Relaxed structures from a DFT study of these cases:
- a single Pt adatom on bare cubic TaN(100), distorted
- a 2-atom Pt cluster on bare cubic TaN(100), distorted
- a 3-atom Pt cluster on bare cubic TaN(100), distorted
- a 4-atom Pt cluster on bare cubic TaN(100), distorted
- a 5-atom Pt cluster on bare cubic TaN(100), distorted
- a 6-atom Pt cluster on bare cubic TaN(100), distorted

They can include metastable forms and reference structures, such as a clean host or a free molecule. Learned potentials proposed many of the starting structures, and made any amorphous part.

A slab (N48Pt6Ta48), relaxed in PBEsol with the first 32 atoms held:
102
Lattice="12.4087 0 0 0 12.4087 0 0 0 23.4" pbc="T T F"
N 0 0 2
N 3.102 0 2
N 6.204 0 2
N 9.307 0 2
Ta 1.551 1.551 2
Ta 4.653 1.551 2
Ta 7.755 1.551 2
Ta 10.858 1.551 2
N 0 3.102 2
N 3.102 3.102 2
N 6.204 3.102 2
N 9.307 3.102 2
Ta 1.551 4.653 2
Ta 4.653 4.653 2
Ta 7.755 4.653 2
Ta 10.858 4.653 2
N 0 6.204 2
N 3.102 6.204 2
N 6.204 6.204 2
N 9.307 6.204 2
Ta 1.551 7.755 2
Ta 4.653 7.755 2
Ta 7.755 7.755 2
Ta 10.858 7.755 2
N 0 9.306 2
N 3.102 9.306 2
N 6.204 9.306 2
N 9.307 9.306 2
Ta 1.551 10.858 2
Ta 4.653 10.858 2
Ta 7.755 10.858 2
Ta 10.858 10.858 2
N 4.647 1.396 4.122
N 10.857 1.396 4.121
N 7.754 1.738 4.121
Ta 3.22 3.102 4.101
Ta 12.288 3.102 4.101
N 7.754 4.466 4.121
N 4.647 4.808 4.122
N 10.857 4.808 4.121
Ta 0.16 6.207 4.09
Ta 2.937 6.209 4.089
N 4.66 7.602 4.1
N 10.843 7.6 4.098
N 7.758 7.911 4.12
N 7.758 10.701 4.12
N 4.66 11.011 4.101
N 10.843 11.013 4.098
Ta 0.16 12.405 4.089
Ta 2.938 12.404 4.089
Ta 6.336 0.024 4.165
Ta 9.165 0.022 4.158
N 1.549 1.67 4.153
N 1.549 4.534 4.153
Ta 6.336 6.18 4.165
Ta 9.165 6.182 4.158
N 1.548 7.898 4.165
Ta 3.177 9.306 4.233
Ta 6.072 9.306 4.218
Ta 9.446 9.306 4.216
N 1.548 10.715 4.164
Ta 6.039 3.102 4.27
Ta 9.469 3.102 4.272
Ta 12.331 9.306 4.253
Ta 7.747 1.597 6.217
N 0.123 3.102 6.161
N 2.98 3.102 6.161
Ta 7.747 4.607 6.217
N 3.12 6.217 6.19
N 12.383 6.207 6.193
Ta 4.694 7.835 6.201
Ta 7.731 7.8 6.205
Ta 10.843 7.834 6.202
Ta 4.694 10.777 6.201
Ta 7.731 10.813 6.205
Ta 10.843 10.779 6.202
N 3.12 12.396 6.19
N 12.383 12.405 6.193
Ta 4.652 1.633 6.353
Ta 10.861 1.639 6.352
Ta 4.652 4.571 6.353
Ta 10.861 4.565 6.352
N 9.301 6.212 6.434
N 9.301 12.401 6.434
N 6.199 6.205 6.46
Ta 1.534 7.774 6.465
Ta 1.534 10.839 6.465
N 6.199 12.407 6.461
N 6.244 3.102 6.632
N 9.26 3.102 6.62
N 3.12 9.306 6.572
N 9.275 9.306 6.596
N 12.387 9.306 6.608
N 6.232 9.306 6.654
Ta 1.549 1.511 6.751
Ta 1.549 4.694 6.751
Pt 3.231 1.822 8.648
Pt 12.27 1.823 8.649
Pt 3.232 4.382 8.648
Pt 12.27 4.381 8.649
Pt 1.544 6.451 8.7
Pt 1.544 12.162 8.7

A slab (N48Pt6Ta48), relaxed in PBEsol with the first 32 atoms held:
102
Lattice="12.4087 0 0 0 12.4087 0 0 0 23.4" pbc="T T F"
N 0 0 2
N 3.102 0 2
N 6.204 0 2
N 9.307 0 2
Ta 1.551 1.551 2
Ta 4.653 1.551 2
Ta 7.755 1.551 2
Ta 10.858 1.551 2
N 0 3.102 2
N 3.102 3.102 2
N 6.204 3.102 2
N 9.307 3.102 2
Ta 1.551 4.653 2
Ta 4.653 4.653 2
Ta 7.755 4.653 2
Ta 10.858 4.653 2
N 0 6.204 2
N 3.102 6.204 2
N 6.204 6.204 2
N 9.307 6.204 2
Ta 1.551 7.755 2
Ta 4.653 7.755 2
Ta 7.755 7.755 2
Ta 10.858 7.755 2
N 0 9.306 2
N 3.102 9.306 2
N 6.204 9.306 2
N 9.307 9.306 2
Ta 1.551 10.858 2
Ta 4.653 10.858 2
Ta 7.755 10.858 2
Ta 10.858 10.858 2
Ta 3.044 0.161 4.129
N 4.798 1.452 4.091
N 7.78 1.515 4.091
N 10.898 1.46 4.142
N 1.383 1.552 4.145
Ta 3.142 2.965 4.144
N 1.634 4.54 4.117
N 7.825 4.528 4.117
N 4.589 4.744 4.137
N 10.781 4.817 4.114
Ta 9.154 6.25 4.12
Ta 3.002 6.295 4.148
N 4.728 7.683 4.128
N 10.864 7.708 4.13
N 1.387 7.906 4.1
N 7.756 7.955 4.099
Ta 9.475 9.45 4.134
Ta 12.237 9.474 4.109
N 1.608 10.848 4.123
N 4.482 10.912 4.107
Ta 12.269 12.236 4.127
Ta 9.454 12.258 4.133
Ta 6.176 3.126 4.221
Ta 9.44 3.076 4.18
Ta 12.328 3.099 4.248
Ta 0.073 6.193 4.184
Ta 6.326 6.196 4.189
Ta 3.099 9.223 4.215
Ta 6.172 9.414 4.233
N 7.85 10.805 4.206
Ta 6.244 12.237 4.161
N 10.842 10.866 4.974
N 0.066 0.012 6.201
N 9.214 0.121 6.21
Ta 4.705 1.64 6.207
Ta 7.658 1.642 6.203
Ta 1.475 4.647 6.204
Ta 4.718 4.583 6.224
Ta 7.633 4.57 6.229
Ta 10.91 4.599 6.204
Ta 1.623 7.715 6.208
Ta 7.705 7.7 6.193
Ta 4.721 7.814 6.219
N 0.055 9.248 6.232
Ta 4.725 10.77 6.213
N 3.132 0.006 6.338
N 9.287 9.198 6.265
Ta 10.832 1.617 6.394
N 3.09 3.126 6.43
N 3.15 6.156 6.419
N 9.304 6.201 6.356
Ta 1.603 10.796 6.388
N 9.276 3.143 6.482
N 0.001 6.22 6.518
N 6.163 6.174 6.547
Ta 7.75 10.817 6.495
N 6.197 12.403 6.45
Ta 1.491 1.565 6.583
N 0.014 3.127 6.6
Ta 10.937 7.807 6.587
N 3.146 9.267 6.553
N 6.248 9.277 6.64
N 6.169 3.105 6.779
Ta 10.945 10.899 7.048
Pt 10.893 0.489 8.742
Pt 0.538 10.802 8.749
Pt 9.025 10.993 8.74
Pt 11.025 8.959 8.802
Pt 1.026 0.935 8.878
Pt 10.973 10.938 10.563

A slab (N48Pt6Ta48), relaxed in PBEsol with the first 32 atoms held:
102
Lattice="12.4087 0 0 0 12.4087 0 0 0 23.4" pbc="T T F"
N 0 0 2
N 3.102 0 2
N 6.204 0 2
N 9.307 0 2
Ta 1.551 1.551 2
Ta 4.653 1.551 2
Ta 7.755 1.551 2
Ta 10.858 1.551 2
N 0 3.102 2
N 3.102 3.102 2
N 6.204 3.102 2
N 9.307 3.102 2
Ta 1.551 4.653 2
Ta 4.653 4.653 2
Ta 7.755 4.653 2
Ta 10.858 4.653 2
N 0 6.204 2
N 3.102 6.204 2
N 6.204 6.204 2
N 9.307 6.204 2
Ta 1.551 7.755 2
Ta 4.653 7.755 2
Ta 7.755 7.755 2
Ta 10.858 7.755 2
N 0 9.306 2
N 3.102 9.306 2
N 6.204 9.306 2
N 9.307 9.306 2
Ta 1.551 10.858 2
Ta 4.653 10.858 2
Ta 7.755 10.858 2
Ta 10.858 10.858 2
Ta 6.359 0.01 4.103
Ta 9.137 0.032 4.085
N 4.635 1.388 4.105
N 10.902 1.37 4.09
N 1.541 1.702 4.114
N 1.555 4.473 4.125
N 7.78 4.484 4.116
N 4.672 4.819 4.122
N 10.844 4.807 4.112
Ta 0.15 6.183 4.136
N 4.693 7.582 4.107
N 10.885 7.583 4.115
N 1.523 7.919 4.103
N 7.742 7.913 4.099
Ta 6.07 9.334 4.101
Ta 9.45 9.295 4.106
N 1.558 10.658 4.108
N 7.762 10.747 4.114
N 4.644 11.007 4.133
N 10.843 11.024 4.109
N 7.736 1.699 4.174
Ta 3.229 3.102 4.218
Ta 6.094 3.086 4.154
Ta 9.413 3.063 4.231
Ta 12.267 3.101 4.177
Ta 2.982 6.202 4.182
Ta 6.381 6.196 4.153
Ta 9.189 6.247 4.237
Ta 3.243 9.305 4.229
Ta 12.219 9.304 4.168
Ta 0.155 12.377 4.169
Ta 2.978 12.373 4.209
N 9.282 0.001 6.184
Ta 1.607 1.573 6.205
Ta 4.593 1.632 6.197
Ta 10.844 1.634 6.193
Ta 1.619 4.645 6.21
Ta 4.584 4.62 6.208
Ta 10.807 4.614 6.21
Ta 7.802 4.697 6.209
Ta 1.609 7.766 6.195
Ta 4.571 7.804 6.2
N 6.228 9.324 6.199
N 9.204 9.425 6.174
Ta 1.595 10.871 6.199
N 6.242 12.405 6.207
N 0.019 0.029 6.432
N 6.212 3.102 6.445
N 0.012 6.213 6.372
N 6.183 6.199 6.405
Ta 7.755 7.757 6.363
N 0.03 9.305 6.41
Ta 4.631 10.777 6.45
Ta 10.87 10.85 6.356
N 3.13 0.009 6.528
N 0.017 3.129 6.493
N 9.328 6.183 6.536
Ta 10.759 7.828 6.475
Ta 7.837 1.548 6.567
N 9.291 3.123 6.609
N 3.116 6.201 6.581
N 3.056 9.312 6.624
N 3.08 3.11 6.659
Ta 7.751 10.87 6.964
Pt 7.772 8.867 8.727
Pt 5.906 10.722 8.748
Pt 9.751 10.915 8.713
Pt 7.867 0.347 8.785
Pt 10.298 8.4 8.817
Pt 7.826 10.808 10.579

A slab (N48Pt6Ta48, net moment 0.7 μB), relaxed in r2SCAN+rVV10 with the first 32 atoms held:
102
Lattice="12.4087 0 0 0 12.4087 0 0 0 23.4" pbc="T T F"
N 0 0 2
N 3.102 0 2
N 6.204 0 2
N 9.307 0 2
Ta 1.551 1.551 2
Ta 4.653 1.551 2
Ta 7.755 1.551 2
Ta 10.858 1.551 2
N 0 3.102 2
N 3.102 3.102 2
N 6.204 3.102 2
N 9.307 3.102 2
Ta 1.551 4.653 2
Ta 4.653 4.653 2
Ta 7.755 4.653 2
Ta 10.858 4.653 2
N 0 6.204 2
N 3.102 6.204 2
N 6.204 6.204 2
N 9.307 6.204 2
Ta 1.551 7.755 2
Ta 4.653 7.755 2
Ta 7.755 7.755 2
Ta 10.858 7.755 2
N 0 9.306 2
N 3.102 9.306 2
N 6.204 9.306 2
N 9.307 9.306 2
Ta 1.551 10.858 2
Ta 4.653 10.858 2
Ta 7.755 10.858 2
Ta 10.858 10.858 2
N 4.65 1.378 4.128
N 10.852 1.389 4.129
N 1.55 1.663 4.113
Ta 3.235 3.102 4.1
Ta 12.279 3.102 4.09
N 1.549 4.548 4.105
N 4.648 4.828 4.13
N 10.851 4.816 4.131
Ta 0.168 6.235 4.092
Ta 2.922 6.24 4.1
N 4.654 7.609 4.128
N 10.819 7.569 4.095
N 7.801 7.945 4.106
N 7.801 10.674 4.122
N 4.654 11.005 4.102
N 10.817 11.045 4.078
Ta 0.172 12.384 4.089
Ta 2.92 12.381 4.1
Ta 6.355 0.003 4.188
Ta 9.119 0.024 4.167
N 7.735 1.747 4.169
N 7.736 4.461 4.176
Ta 6.349 6.203 4.189
Ta 9.12 6.184 4.168
N 1.538 7.908 4.241
Ta 3.173 9.304 4.155
Ta 6.086 9.306 4.243
Ta 9.506 9.306 4.245
N 1.541 10.705 4.232
Ta 6.026 3.103 4.315
Ta 9.472 3.102 4.324
Ta 12.301 9.306 4.269
N 0.039 0.006 6.181
N 0.126 3.103 6.163
N 2.959 3.102 6.17
N 0.047 6.199 6.188
N 3.058 6.227 6.193
Ta 4.758 7.836 6.228
Ta 7.677 7.809 6.215
Ta 10.912 7.823 6.218
Ta 4.753 10.763 6.215
Ta 7.673 10.788 6.225
Ta 10.927 10.78 6.214
N 3.066 12.378 6.187
Ta 7.727 1.603 6.262
Ta 7.726 4.597 6.266
Ta 4.648 1.643 6.38
Ta 10.835 1.663 6.371
Ta 10.835 4.536 6.375
Ta 4.646 4.55 6.383
N 9.31 6.211 6.413
N 9.311 12.396 6.403
N 6.174 0.011 6.508
N 6.173 6.186 6.516
N 3.087 9.299 6.494
N 9.297 9.305 6.54
N 6.233 3.099 6.721
N 9.229 3.1 6.699
Ta 1.523 7.742 6.741
N 0.029 9.291 6.669
Ta 1.51 10.858 6.719
Ta 1.538 1.515 6.834
Ta 1.539 4.678 6.845
N 6.238 9.302 6.836
Pt 3.263 1.799 8.69
Pt 12.207 1.806 8.685
Pt 3.267 4.387 8.696
Pt 12.204 4.389 8.69
Pt 1.529 6.464 8.823
Pt 1.52 12.135 8.807

A slab (N48Pt6Ta48), relaxed in RPBE with the first 32 atoms held:
102
Lattice="12.4087 0 0 0 12.4087 0 0 0 23.4" pbc="T T F"
N 0 0 2
N 3.102 0 2
N 6.204 0 2
N 9.307 0 2
Ta 1.551 1.551 2
Ta 4.653 1.551 2
Ta 7.755 1.551 2
Ta 10.858 1.551 2
N 0 3.102 2
N 3.102 3.102 2
N 6.204 3.102 2
N 9.307 3.102 2
Ta 1.551 4.653 2
Ta 4.653 4.653 2
Ta 7.755 4.653 2
Ta 10.858 4.653 2
N 0 6.204 2
N 3.102 6.204 2
N 6.204 6.204 2
N 9.307 6.204 2
Ta 1.551 7.755 2
Ta 4.653 7.755 2
Ta 7.755 7.755 2
Ta 10.858 7.755 2
N 0 9.306 2
N 3.102 9.306 2
N 6.204 9.306 2
N 9.307 9.306 2
Ta 1.551 10.858 2
Ta 4.653 10.858 2
Ta 7.755 10.858 2
Ta 10.858 10.858 2
N 1.552 1.649 4.131
Ta 12.315 3.102 4.149
N 1.552 4.554 4.131
Ta 0.124 6.208 4.139
Ta 2.965 6.219 4.146
N 10.838 7.625 4.149
N 10.838 10.988 4.149
Ta 0.124 12.405 4.139
Ta 2.965 12.394 4.146
Ta 6.33 0.018 4.22
Ta 9.159 0.013 4.207
N 4.649 1.409 4.174
N 10.849 1.414 4.176
N 7.755 1.732 4.19
Ta 3.204 3.102 4.157
N 7.755 4.472 4.19
N 4.649 4.795 4.174
N 10.849 4.79 4.176
Ta 6.33 6.186 4.22
Ta 9.159 6.191 4.207
N 4.655 7.632 4.163
N 7.776 7.895 4.167
Ta 3.136 9.306 4.224
N 7.776 10.717 4.167
N 4.656 10.981 4.164
N 1.538 7.862 4.279
Ta 6.123 9.306 4.282
Ta 9.423 9.306 4.329
N 1.538 10.751 4.28
Ta 6.054 3.102 4.386
Ta 9.46 3.102 4.396
Ta 12.356 9.306 4.367
N 0.033 0.036 6.273
N 3.056 0.003 6.275
Ta 7.741 1.602 6.344
N 0.147 3.102 6.266
N 2.955 3.102 6.273
Ta 7.741 4.602 6.344
N 0.033 6.168 6.273
N 3.056 6.2 6.275
Ta 10.871 7.829 6.321
Ta 4.742 7.858 6.315
Ta 7.659 7.852 6.342
Ta 4.742 10.754 6.315
Ta 7.659 10.761 6.342
Ta 10.871 10.784 6.321
Ta 4.64 1.635 6.489
Ta 10.861 1.658 6.497
Ta 10.861 4.546 6.497
Ta 4.64 4.568 6.489
N 9.302 6.22 6.499
N 9.301 12.392 6.499
N 6.178 0.005 6.59
N 6.178 6.199 6.59
N 3.084 9.306 6.636
Ta 1.492 7.774 6.736
N 9.281 9.306 6.723
Ta 1.492 10.839 6.736
N 6.237 3.102 6.816
N 9.239 3.102 6.81
N 12.38 9.306 6.831
Ta 1.552 1.517 7.022
Ta 1.552 4.687 7.022
N 6.205 9.306 7.057
Pt 3.342 1.786 8.87
Pt 12.136 1.789 8.865
Pt 3.342 4.418 8.87
Pt 12.136 4.415 8.865
Pt 1.514 6.525 8.951
Pt 1.514 12.087 8.951

A slab (N48Pt6Ta48, net moment 1.1 μB), relaxed in r2SCAN+rVV10 with the first 32 atoms held:
102
Lattice="12.4087 0 0 0 12.4087 0 0 0 23.4" pbc="T T F"
N 0 0 2
N 3.102 0 2
N 6.204 0 2
N 9.307 0 2
Ta 1.551 1.551 2
Ta 4.653 1.551 2
Ta 7.755 1.551 2
Ta 10.858 1.551 2
N 0 3.102 2
N 3.102 3.102 2
N 6.204 3.102 2
N 9.307 3.102 2
Ta 1.551 4.653 2
Ta 4.653 4.653 2
Ta 7.755 4.653 2
Ta 10.858 4.653 2
N 0 6.204 2
N 3.102 6.204 2
N 6.204 6.204 2
N 9.307 6.204 2
Ta 1.551 7.755 2
Ta 4.653 7.755 2
Ta 7.755 7.755 2
Ta 10.858 7.755 2
N 0 9.306 2
N 3.102 9.306 2
N 6.204 9.306 2
N 9.307 9.306 2
Ta 1.551 10.858 2
Ta 4.653 10.858 2
Ta 7.755 10.858 2
Ta 10.858 10.858 2
Ta 3.027 0.194 4.111
N 4.811 1.433 4.091
N 7.793 1.497 4.08
Ta 3.147 2.931 4.133
N 1.622 4.489 4.12
N 7.838 4.508 4.118
N 4.586 4.737 4.144
N 10.791 4.858 4.081
Ta 9.123 6.257 4.119
N 10.858 7.714 4.119
N 1.404 7.945 4.079
N 7.759 7.983 4.089
Ta 9.486 9.483 4.138
Ta 12.233 9.494 4.108
N 1.6 10.862 4.131
N 4.444 10.926 4.123
Ta 6.221 12.188 4.146
N 1.368 1.556 4.153
Ta 6.173 3.113 4.23
Ta 9.475 3.064 4.196
Ta 12.293 3.077 4.224
Ta 0.128 6.207 4.168
Ta 6.349 6.197 4.209
Ta 2.95 6.27 4.172
N 4.696 7.66 4.153
Ta 6.133 9.427 4.225
N 7.84 10.807 4.187
Ta 9.471 12.241 4.16
Ta 12.267 12.255 4.154
N 10.875 1.42 4.337
Ta 3.11 9.251 4.312
N 10.864 10.875 5.024
N 9.135 0.053 6.24
Ta 7.597 1.636 6.22
Ta 4.756 1.66 6.234
Ta 1.452 4.624 6.199
Ta 10.914 4.552 6.175
Ta 7.694 7.668 6.185
Ta 1.675 7.763 6.227
Ta 4.677 7.783 6.239
N 0.044 9.218 6.228
Ta 4.725 10.733 6.244
N 0.14 12.402 6.243
N 3.107 0.02 6.318
Ta 4.777 4.499 6.257
Ta 7.595 4.485 6.265
N 9.338 6.216 6.337
N 9.267 9.218 6.277
N 3.069 3.081 6.405
N 3.146 6.114 6.419
N 6.212 12.347 6.437
Ta 10.856 1.639 6.516
N 9.274 3.092 6.48
N 6.162 6.148 6.546
N 12.398 6.235 6.487
Ta 1.655 10.741 6.474
N 0.052 3.057 6.604
N 6.289 9.286 6.589
Ta 10.935 7.777 6.679
N 3.19 9.253 6.71
Ta 7.875 10.827 6.741
Ta 1.518 1.478 6.807
N 6.184 3.072 7.045
Ta 11.011 10.864 7.12
Pt 10.881 0.45 8.785
Pt 0.607 10.675 8.794
Pt 11.015 8.86 8.86
Pt 9.031 10.906 8.88
Pt 1.064 0.846 9.028
Pt 11.046 10.865 10.624

A slab (N48Pt6Ta48, net moment 0.1 μB), relaxed in RPBE with the first 32 atoms held:
102
Lattice="12.4087 0 0 0 12.4087 0 0 0 23.4" pbc="T T F"
N 0 0 2
N 3.102 0 2
N 6.204 0 2
N 9.307 0 2
Ta 1.551 1.551 2
Ta 4.653 1.551 2
Ta 7.755 1.551 2
Ta 10.858 1.551 2
N 0 3.102 2
N 3.102 3.102 2
N 6.204 3.102 2
N 9.307 3.102 2
Ta 1.551 4.653 2
Ta 4.653 4.653 2
Ta 7.755 4.653 2
Ta 10.858 4.653 2
N 0 6.204 2
N 3.102 6.204 2
N 6.204 6.204 2
N 9.307 6.204 2
Ta 1.551 7.755 2
Ta 4.653 7.755 2
Ta 7.755 7.755 2
Ta 10.858 7.755 2
N 0 9.306 2
N 3.102 9.306 2
N 6.204 9.306 2
N 9.307 9.306 2
Ta 1.551 10.858 2
Ta 4.653 10.858 2
Ta 7.755 10.858 2
Ta 10.858 10.858 2
N 4.769 1.457 4.142
N 7.794 1.495 4.134
N 10.857 7.712 4.135
N 1.402 7.915 4.139
Ta 3.052 0.123 4.166
N 1.403 1.522 4.176
N 10.877 1.51 4.191
Ta 3.125 2.973 4.186
N 1.625 4.549 4.162
N 7.78 4.542 4.161
N 4.594 4.746 4.185
N 10.841 4.767 4.183
Ta 0.107 6.194 4.198
Ta 6.319 6.21 4.244
Ta 9.179 6.21 4.171
Ta 2.977 6.29 4.211
N 4.691 7.692 4.202
N 7.804 7.931 4.152
Ta 9.47 9.46 4.174
Ta 12.245 9.476 4.156
N 1.591 10.851 4.185
N 4.5 10.859 4.174
Ta 6.214 12.237 4.21
Ta 9.446 12.27 4.182
Ta 12.269 12.267 4.188
Ta 6.174 3.108 4.278
Ta 9.399 3.101 4.301
Ta 6.17 9.373 4.339
N 7.83 10.814 4.262
Ta 12.379 3.097 4.401
Ta 3.091 9.23 4.374
N 10.847 10.867 5.048
N 0.065 0.004 6.312
N 9.22 0.086 6.305
Ta 4.752 1.661 6.335
Ta 7.634 1.66 6.328
Ta 4.753 4.537 6.333
Ta 1.481 4.59 6.329
Ta 10.89 4.572 6.333
Ta 7.701 7.713 6.299
Ta 1.645 7.75 6.324
N 0.003 9.227 6.338
N 3.11 0.006 6.421
Ta 7.616 4.521 6.362
N 9.325 6.215 6.446
Ta 4.707 7.806 6.361
N 9.322 9.21 6.37
Ta 4.714 10.76 6.355
Ta 10.829 1.592 6.548
N 3.143 6.143 6.512
N 3.089 3.088 6.55
N 12.393 6.229 6.555
Ta 1.601 10.774 6.562
N 6.207 12.386 6.572
N 9.264 3.125 6.669
N 6.173 6.17 6.66
Ta 7.77 10.826 6.697
Ta 1.472 1.568 6.805
N 12.398 3.122 6.825
N 3.161 9.267 6.791
N 6.251 9.278 6.833
Ta 10.906 7.809 6.854
N 6.176 3.097 7.13
Ta 10.919 10.873 7.175
Pt 10.877 0.472 8.936
Pt 0.529 10.759 8.941
Pt 8.967 10.968 8.957
Pt 1.069 0.95 9.124
Pt 10.977 8.891 9.061
Pt 10.94 10.903 10.845
